Relaxed surfaces of Ba2GaSbO6 (Fm-3m)

Miller indices refer to the conventional cell with roughly a = 8.1 Å. A slab's termination, or an adsorbate's site, needn't be the most stable one. Unless it was free, the lattice is the bulk crystal's, which may come from another functional.

A (311) slab (20 Ba, 10 Ga, 60 O and 10 Sb atoms), relaxed in r2SCAN:
100
Lattice="5.6988 0 0 0 18.9009 0 0 0 27.9499" pbc="T T F"
Sb 0 2.525 7.517
O 0.78 12.582 8.288
O 4.918 12.582 8.288
Ba 0 17.246 8.424
O 0 0.883 8.555
O 1.504 3.206 8.558
O 4.195 3.206 8.558
O 0 7.886 8.607
Ba 2.849 7.867 8.599
O 2.849 17.35 8.558
Ga 2.849 4.353 9.303
Ga 0 13.945 9.362
Ba 2.849 0.931 9.56
Ba 0 10.36 9.586
O 1.396 15.154 9.636
O 4.303 15.154 9.636
O 1.506 5.695 9.697
O 4.193 5.695 9.697
O 2.849 10.198 9.743
Sb 2.849 16.404 10.234
Sb 0 6.896 10.269
Ba 2.849 12.741 10.583
Ba 0 3.495 10.927
O 1.37 17.712 10.864
O 4.328 17.712 10.864
O 2.849 3.451 11.005
O 1.417 8.132 11.016
O 4.282 8.132 11.016
O 0 12.982 10.988
Ga 2.849 9.475 11.463
Ga 0 18.827 11.713
O 1.407 1.304 12.022
O 4.292 1.304 12.022
O 2.849 15.543 12.025
O 0 5.949 12.095
O 1.405 10.829 12.115
O 4.294 10.829 12.115
Ba 2.849 6.058 12.179
Ba 0 15.503 12.175
Sb 0 12.07 12.732
Sb 2.849 2.55 12.757
Ba 0 8.591 13.3
O 1.426 3.818 13.388
O 4.273 3.818 13.388
O 1.427 13.34 13.379
O 4.272 13.34 13.379
O 0 18.022 13.424
Ba 2.849 18.01 13.396
O 2.849 8.693 13.452
Ga 0 5.155 13.975
Ga 2.849 14.605 13.975
O 2.849 1.617 14.498
O 0 11.188 14.526
Ba 0 1.718 14.65
O 1.426 6.491 14.562
O 4.273 6.491 14.562
Ba 2.849 11.201 14.554
O 1.427 15.87 14.571
O 4.272 15.87 14.571
Sb 2.849 7.76 15.193
Sb 0 17.14 15.218
Ba 2.849 4.252 15.771
Ba 0 13.708 15.774
O 1.405 18.381 15.835
O 4.294 18.381 15.835
O 0 4.361 15.855
O 1.407 9.006 15.928
O 4.292 9.006 15.928
O 2.849 13.668 15.925
Ga 0 10.383 16.237
Ga 2.849 0.834 16.487
O 1.417 2.177 16.934
O 4.282 2.177 16.934
O 2.849 6.859 16.945
Ba 0 6.814 17.023
O 0 16.228 16.961
O 1.37 11.498 17.086
O 4.328 11.498 17.086
Ba 2.849 16.469 17.366
Sb 0 3.414 17.681
Sb 2.849 12.807 17.716
O 2.849 0.111 18.207
O 1.506 4.615 18.253
O 4.193 4.615 18.253
O 1.396 14.057 18.314
O 4.303 14.057 18.314
Ba 2.849 9.378 18.39
Ba 0 18.85 18.364
Ga 2.849 5.956 18.647
Ga 0 15.265 18.588
O 0 2.423 19.343
Ba 2.849 2.443 19.351
O 1.504 7.104 19.392
O 4.195 7.104 19.392
O 0 9.427 19.395
O 2.849 11.86 19.392
Ba 0 11.964 19.526
O 0.78 16.629 19.662
O 4.918 16.629 19.662
Sb 0 7.785 20.433

A (311) slab (10 Ba, 5 Ga, 30 O and 5 Sb atoms), relaxed in r2SCAN with the first 20 atoms held:
50
Lattice="5.6988 0 0 -2.8494 9.4504 0 0 0 27.3457" pbc="T T F"
Ga 0 0 11.545
O 0 6.019 12.143
O 1.432 1.296 12.156
O 4.266 1.296 12.156
Ba 2.849 6.014 12.152
Sb 2.849 2.577 12.76
O 1.432 3.859 13.364
O 4.266 3.859 13.364
Ba 0 8.591 13.367
O 2.849 8.587 13.377
Ga 0 5.155 13.975
Ba 0 1.718 14.582
O 2.849 1.723 14.573
O -1.432 6.45 14.586
O 1.432 6.45 14.586
Sb 2.849 7.732 15.19
O 0 4.291 15.807
Ba 2.849 4.296 15.797
O -1.432 9.014 15.794
O 1.432 9.014 15.794
Sb 0 2.247 7.742
O 1.507 3.17 8.518
O 4.192 3.17 8.518
Ba 2.849 7.707 8.523
O 0 7.821 8.559
O 0 0.879 9.179
Ga 2.849 4.294 9.307
Ba 2.849 0.864 9.696
O -1.5 5.657 9.704
O 1.5 5.657 9.704
Sb 0 6.888 10.259
O -1.457 8.233 10.844
O 1.457 8.233 10.844
O 2.849 3.4 10.963
Ba 0 3.49 10.996
Ga 2.849 0.869 16.494
O 1.43 2.208 16.952
O 4.268 2.208 16.952
O 2.849 6.874 16.959
Ba 0 7.053 17.345
Sb 0 3.422 17.651
O 2.849 0.136 18.212
O 1.45 4.678 18.256
O 4.248 4.678 18.256
Ba 2.849 9.426 18.359
Ga 2.849 5.866 18.579
O 0 2.458 19.329
Ba 2.849 2.439 19.381
O -2.069 7.222 19.659
O 2.069 7.222 19.659

A (210) slab (12 Ba, 6 Ga, 36 O and 6 Sb atoms), relaxed in r2SCAN:
60
Lattice="8.0594 0 0 -4.0297 9.0106 0 0 0 26.6128" pbc="T T F"
O 0.017 7.317 7.755
Ba 6.041 2.781 8.029
O 2.387 8.985 8.399
O -2.191 8.792 8.723
Sb -0.202 8.82 8.799
O -0.111 4.43 8.877
O 4.192 4.487 8.949
Ga 0.026 0.096 9.096
O 4.074 1.611 9.231
Ba 2.012 6.071 9.229
Ba -2.021 6.165 9.679
O -0.01 1.79 9.811
Sb 0.043 3.603 10.615
Ga 3.98 3.752 10.634
O 3.955 7.948 10.585
O 0.026 8.105 10.586
O 6.075 3.495 10.672
O 2.023 3.639 10.679
Ba 2.026 0.938 11.542
Ba 6.012 0.88 11.503
O -0.011 5.428 11.482
O 4.049 5.405 11.659
O 4.007 2.604 12.304
O 0.051 2.721 12.423
O -2.039 7.237 12.371
Ga 0.015 7.152 12.405
Sb 4.012 7.202 12.434
O 2.02 7.219 12.472
O 0.01 0.014 13.261
Ba -1.993 4.481 13.298
Ba 1.993 4.529 13.315
O -0.01 8.996 13.352
O 6.039 1.792 14.14
O 2.039 1.773 14.242
Sb 4.047 1.809 14.179
Ga -0.015 1.858 14.208
O -0.051 6.29 14.19
O 4.053 6.406 14.309
O 4.01 3.605 14.954
O 0.011 3.583 15.131
Ba -2.026 8.073 15.071
Ba 2.048 8.131 15.11
O -2.023 5.372 15.934
O 1.985 5.516 15.941
O -0.026 0.905 16.027
O 4.105 1.063 16.028
Ga 4.079 5.259 15.979
Sb -0.043 5.407 15.998
O 0.01 7.22 16.801
Ba 2.021 2.845 16.933
Ba 6.047 2.94 17.384
O 3.986 7.4 17.382
Ga -0.026 8.914 17.517
O 3.867 4.524 17.663
O 0.111 4.581 17.736
Sb 0.202 0.191 17.814
O 2.191 0.219 17.89
O 5.672 0.026 18.213
Ba 2.018 6.23 18.584
O -0.017 1.693 18.858

A (211) slab (14 Ba, 7 Ga, 42 O and 7 Sb atoms), relaxed in r2SCAN:
70
Lattice="5.6988 0 0 0 13.9592 0 0 0 27.3246" pbc="T T F"
O 0.085 10.734 7.369
O 0.087 3.781 7.589
Ba 0.082 1.489 8.33
Ba 0.081 8.208 8.573
O 2.931 1.409 8.759
O 2.934 8.291 8.858
Sb 0.086 11.79 8.873
Ga 0.082 4.826 8.971
O 1.559 12.829 9.417
O 4.321 12.84 9.417
O 1.489 5.909 9.525
O 4.374 5.908 9.525
Ga 2.93 0.255 10.152
Ba 2.93 3.52 10.23
Sb 2.931 7.053 10.329
O 0.083 10.446 10.253
O 0.082 3.479 10.378
Ba 2.933 10.473 10.432
O 1.481 1.176 11.195
O 4.377 1.179 11.197
O 1.481 8.18 11.204
O 4.383 8.179 11.204
Sb 0.081 2.336 11.989
O 2.931 5.874 11.958
O 2.932 12.763 12.049
Ba 0.082 5.859 12.064
Ga 0.082 9.255 12.057
Ba 0.082 12.861 12.059
O 1.511 3.505 12.809
O 4.353 3.505 12.81
O 1.494 10.476 12.814
O 4.37 10.476 12.814
O 0.082 1.188 13.626
Ba 2.931 1.17 13.624
Ga 2.931 4.653 13.662
O 0.082 8.118 13.699
Ba 2.931 8.136 13.701
Sb 2.932 11.633 13.662
O 1.511 5.802 14.516
O 4.353 5.801 14.515
O 1.494 12.789 14.511
O 4.37 12.789 14.511
Ga 0.082 0.051 15.268
Ba 0.082 3.447 15.261
Sb 0.081 6.97 15.335
Ba 0.082 10.404 15.266
O 2.932 10.503 15.275
O 2.931 3.432 15.367
O 1.481 1.126 16.12
O 4.383 1.127 16.12
O 1.481 8.13 16.13
O 4.377 8.128 16.127
O 0.082 5.827 16.947
Ba 2.933 12.792 16.892
Sb 2.931 2.253 16.996
Ba 2.93 5.787 17.094
O 0.083 12.819 17.072
Ga 2.93 9.051 17.172
O 1.489 3.397 17.8
O 4.374 3.398 17.799
O 1.559 10.436 17.908
O 4.321 10.426 17.908
Ga 0.082 4.48 18.354
O 2.934 1.015 18.467
Sb 0.086 11.475 18.451
O 2.931 7.898 18.565
Ba 0.081 1.098 18.752
Ba 0.082 7.817 18.994
O 0.087 5.525 19.735
O 0.085 12.531 19.956

A (110) slab (8 Ba, 4 Ga, 24 O and 4 Sb atoms), relaxed in r2SCAN:
40
Lattice="5.6988 0 0 0 8.0594 0 0 0 27.1823" pbc="T T F"
O 1.374 0 8.031
O 4.325 0 8.031
Ba 0 1.891 9.071
Ba 0 6.169 9.071
Sb 2.849 0 9.182
O 2.849 2.253 9.172
O 2.849 5.806 9.172
Ga 2.849 4.03 9.673
O 1.468 0 10.725
O 4.231 0 10.725
O 1.339 4.03 10.744
O 4.36 4.03 10.744
Ga 0 0 12.11
O 0 2.016 12.154
Ba 2.849 1.96 12.175
Sb 0 4.03 12.182
O 0 6.044 12.154
Ba 2.849 6.099 12.175
O 1.426 0 13.61
O 4.273 0 13.61
O 1.424 4.03 13.572
O 4.275 4.03 13.572
Sb 2.849 0 15
O 2.849 2.014 15.028
Ba 0 2.069 15.007
Ba 0 5.99 15.007
O 2.849 6.045 15.028
Ga 2.849 4.03 15.072
O 1.51 0 16.438
O 4.189 0 16.438
O 1.382 4.03 16.457
O 4.317 4.03 16.457
Ga 0 0 17.509
O 0 1.777 18.01
Sb 0 4.03 18
O 0 6.283 18.01
Ba 2.849 2.139 18.111
Ba 2.849 5.921 18.111
O 1.475 4.03 19.151
O 4.223 4.03 19.151

A (100) slab (6 Ba, 3 Ga, 18 O and 3 Sb atoms), relaxed in r2SCAN with the first 10 atoms held:
30
Lattice="5.6988 0 0 0 5.6988 0 0 0 25.8851" pbc="T T F"
Sb 0 0 11.93
O 1.417 1.417 11.93
O 4.282 1.417 11.93
Ga 2.849 2.849 11.93
O 1.417 4.282 11.93
O 4.282 4.282 11.93
O 0 0 13.934
Ba 2.849 0 13.945
Ba 0 2.849 13.945
O 2.849 2.849 13.955
O 1.436 1.436 7.912
O 4.263 1.436 7.912
O 1.436 4.263 7.912
O 4.263 4.263 7.912
Ga 0 0 7.992
Sb 2.849 2.849 7.956
O 0 0 9.917
Ba 2.849 0 9.862
Ba 0 2.849 9.862
O 2.849 2.849 9.92
Ga 0 0 16.041
O 1.438 1.438 15.98
O 4.261 1.438 15.98
Sb 2.849 2.849 15.962
O 1.438 4.261 15.98
O 4.261 4.261 15.98
Ba 2.849 0 17.897
Ba 0 2.849 17.897
O 0 0 17.952
O 2.849 2.849 17.954

A (111) slab (12 Ba, 6 Ga, 36 O and 6 Sb atoms), relaxed in r2SCAN with the first 22 atoms held:
60
Lattice="5.6988 0 0 0 9.8707 0 0 0 29.7592" pbc="T T F"
Ga 0 3.29 12.553
Ga 2.849 8.226 12.553
O 0 1.636 13.723
Ba 2.849 1.645 13.716
O 1.432 4.117 13.723
O 4.266 4.117 13.723
Ba 0 6.58 13.716
O 2.849 6.572 13.723
O 1.417 9.053 13.723
O 4.282 9.053 13.723
Sb 0 0 14.88
Sb 2.849 4.935 14.88
O 1.417 0.818 16.037
O 4.282 0.818 16.037
Ba 0 3.29 16.043
O 2.849 3.299 16.037
O 1.432 5.753 16.037
O 4.266 5.753 16.037
O 0 8.234 16.037
Ba 2.849 8.226 16.043
Ga 2.849 1.645 17.206
Ga 0 6.58 17.206
Ga 0 0.052 8.595
O 1.508 0.905 8.81
O 4.191 0.905 8.81
Ba 0 3.563 8.939
O 0 8.195 8.893
Ba 2.849 7.932 8.969
O 2.849 3.27 9.149
O 1.393 5.832 9.194
O 4.306 5.832 9.194
Sb 2.849 1.692 10.168
Sb 0 6.575 10.26
O 2.849 0.008 11.211
Ba 2.849 4.908 11.291
O 1.388 2.397 11.376
O 4.311 2.397 11.376
O 0 4.934 11.449
O 1.403 7.506 11.386
O 4.295 7.506 11.386
Ba 0 0.027 11.564
Ba 0 9.844 18.195
O 0 4.936 18.31
O 1.403 2.365 18.373
O 4.295 2.365 18.373
O 1.388 7.474 18.383
O 4.311 7.474 18.383
Ba 2.849 4.962 18.468
O 2.849 9.863 18.548
Sb 0 3.296 19.5
Sb 2.849 8.178 19.591
O 1.393 4.038 20.565
O 4.306 4.038 20.565
O 2.849 6.6 20.61
Ba 2.849 1.938 20.79
Ba 0 6.307 20.82
O 0 1.675 20.866
O 1.508 8.966 20.949
O 4.191 8.966 20.949
Ga 0 9.819 21.165
